Relaxed structures: PbRu2O6

In PbRu2O6, every Pb atom was replaced by Si or Ge. Each began in the structure of PbRu2O6, and the atoms and the lattice relaxed within its symmetry.

PbRu2O6 (P-31m), relaxed in GAM (VASP):
{"group": "P-31m", "cell": {"a": 5.343, "c": 5.132}, "sites": [["O", "6k", 0, 0.3843, 0.2984], ["Pb", "1a", 0, 0, 0], ["Ru", "2d", "1/3", "2/3", 0.5]]}

PbRu2O6 (P-31m), relaxed in LDA (VASP):
{"group": "P-31m", "cell": {"a": 5.225, "c": 4.807}, "sites": [["O", "6k", 0, 0.3823, 0.2889], ["Pb", "1a", 0, 0, 0], ["Ru", "2d", "1/3", "2/3", 0.5]]}

PbRu2O6 (P-31m), relaxed in HSEsol (our DFT code):
{"group": "P-31m", "cell": {"a": 5.193, "c": 4.968}, "sites": [["O", "6k", 0, 0.3833, 0.2971], ["Pb", "1a", 0, 0, 0], ["Ru", "2d", "1/3", "2/3", 0.5]]}

SiRu2O6 (P-31m), spin-polarized, relaxed in PBEsol (our DFT code) (doubtful):
{"group": "P-31m", "cell": {"a": 4.679, "c": 4.306}, "sites": [["O", "6k", 0, 0.3145, 0.2314], ["Ru", "2d", "1/3", "2/3", 0.5], ["Si", "1a", 0, 0, 0]]}

SiRu2O6 (P-31m), spin-polarized, relaxed in LDA (VASP) (doubtful):
{"group": "P-31m", "cell": {"a": 4.65, "c": 4.279}, "sites": [["O", "6k", 0, 0.3143, 0.2312], ["Ru", "2d", "1/3", "2/3", 0.5], ["Si", "1a", 0, 0, 0]]}

SiRu2O6 (P-31m), spin-polarized, relaxed in HSEsol (our DFT code):
{"group": "P-31m", "cell": {"a": 4.626, "c": 4.291}, "sites": [["O", "6k", 0, 0.315, 0.232], ["Ru", "2d", "1/3", "2/3", 0.5], ["Si", "1a", 0, 0, 0]]}

SiRu2O6 (P-31m), spin-polarized, relaxed in HSE06 (our DFT code) (doubtful):
{"group": "P-31m", "cell": {"a": 4.764, "c": 4.201}, "sites": [["O", "6k", 0, 0.3131, 0.2366], ["Ru", "2d", "1/3", "2/3", 0.5], ["Si", "1a", 0, 0, 0]]}

GeRu2O6 (P-31m), spin-polarized, unstable to distortion according to a learned potential, relaxed in PBEsol (our DFT code):
{"group": "P-31m", "cell": {"a": 4.771, "c": 4.454}, "sites": [["Ge", "1a", 0, 0, 0], ["O", "6k", 0, 0.3279, 0.2402], ["Ru", "2d", "1/3", "2/3", 0.5]]}

GeRu2O6 (P-31m), spin-polarized, unstable to distortion according to a learned potential, relaxed in GAM (VASP):
{"group": "P-31m", "cell": {"a": 4.88, "c": 4.5}, "sites": [["Ge", "1a", 0, 0, 0], ["O", "6k", 0, 0.3274, 0.2405], ["Ru", "2d", "1/3", "2/3", 0.5]]}

GeRu2O6 (P-31m), spin-polarized, unstable to distortion according to a learned potential, relaxed in LDA (VASP) (doubtful):
{"group": "P-31m", "cell": {"a": 4.757, "c": 4.419}, "sites": [["Ge", "1a", 0, 0, 0], ["O", "6k", 0, 0.33, 0.2403], ["Ru", "2d", "1/3", "2/3", 0.5]]}

GeRu2O6 (P-31m), spin-polarized, unstable to distortion according to a learned potential, relaxed in HSEsol (our DFT code) (doubtful):
{"group": "P-31m", "cell": {"a": 4.824, "c": 4.288}, "sites": [["Ge", "1a", 0, 0, 0], ["O", "6k", 0, 0.3249, 0.2444], ["Ru", "2d", "1/3", "2/3", 0.5]]}

GeRu2O6 (P-31m), spin-polarized, unstable to distortion according to a learned potential, relaxed in HSE06 (our DFT code) (doubtful):
{"group": "P-31m", "cell": {"a": 4.858, "c": 4.319}, "sites": [["Ge", "1a", 0, 0, 0], ["O", "6k", 0, 0.3248, 0.2451], ["Ru", "2d", "1/3", "2/3", 0.5]]}

GeRu2O6 (P-31m), held on the lattice of PbRu2O6, relaxed in r2SCAN (our DFT code):
{"group": "P-31m", "cell": {"a": 5.267, "c": 4.987}, "sites": [["Ge", "1a", 0, 0, 0], ["O", "6k", 0, 0.374, 0.2941], ["Ru", "2d", "1/3", "2/3", 0.5]]}

GeRu2O6 (P-31m), held on the lattice of PbRu2O6, relaxed in PBEsol (our DFT code):
{"group": "P-31m", "cell": {"a": 5.254, "c": 4.966}, "sites": [["Ge", "1a", 0, 0, 0], ["O", "6k", 0, 0.3735, 0.2938], ["Ru", "2d", "1/3", "2/3", 0.5]]}

GeRu2O6 (P-31m), held on the lattice of PbRu2O6, relaxed in LDA (VASP):
{"group": "P-31m", "cell": {"a": 5.227, "c": 4.801}, "sites": [["Ge", "1a", 0, 0, 0], ["O", "6k", 0, 0.3715, 0.288], ["Ru", "2d", "1/3", "2/3", 0.5]]}

GeRu2O6 (P-31m), held on the lattice of PbRu2O6, relaxed in HSEsol (our DFT code):
{"group": "P-31m", "cell": {"a": 5.196, "c": 4.963}, "sites": [["Ge", "1a", 0, 0, 0], ["O", "6k", 0, 0.3747, 0.2961], ["Ru", "2d", "1/3", "2/3", 0.5]]}

GeRu2O6 (P-31m), held on the lattice of PbRu2O6, relaxed in HSE06 (our DFT code):
{"group": "P-31m", "cell": {"a": 5.226, "c": 5.074}, "sites": [["Ge", "1a", 0, 0, 0], ["O", "6k", 0, 0.3756, 0.2993], ["Ru", "2d", "1/3", "2/3", 0.5]]}
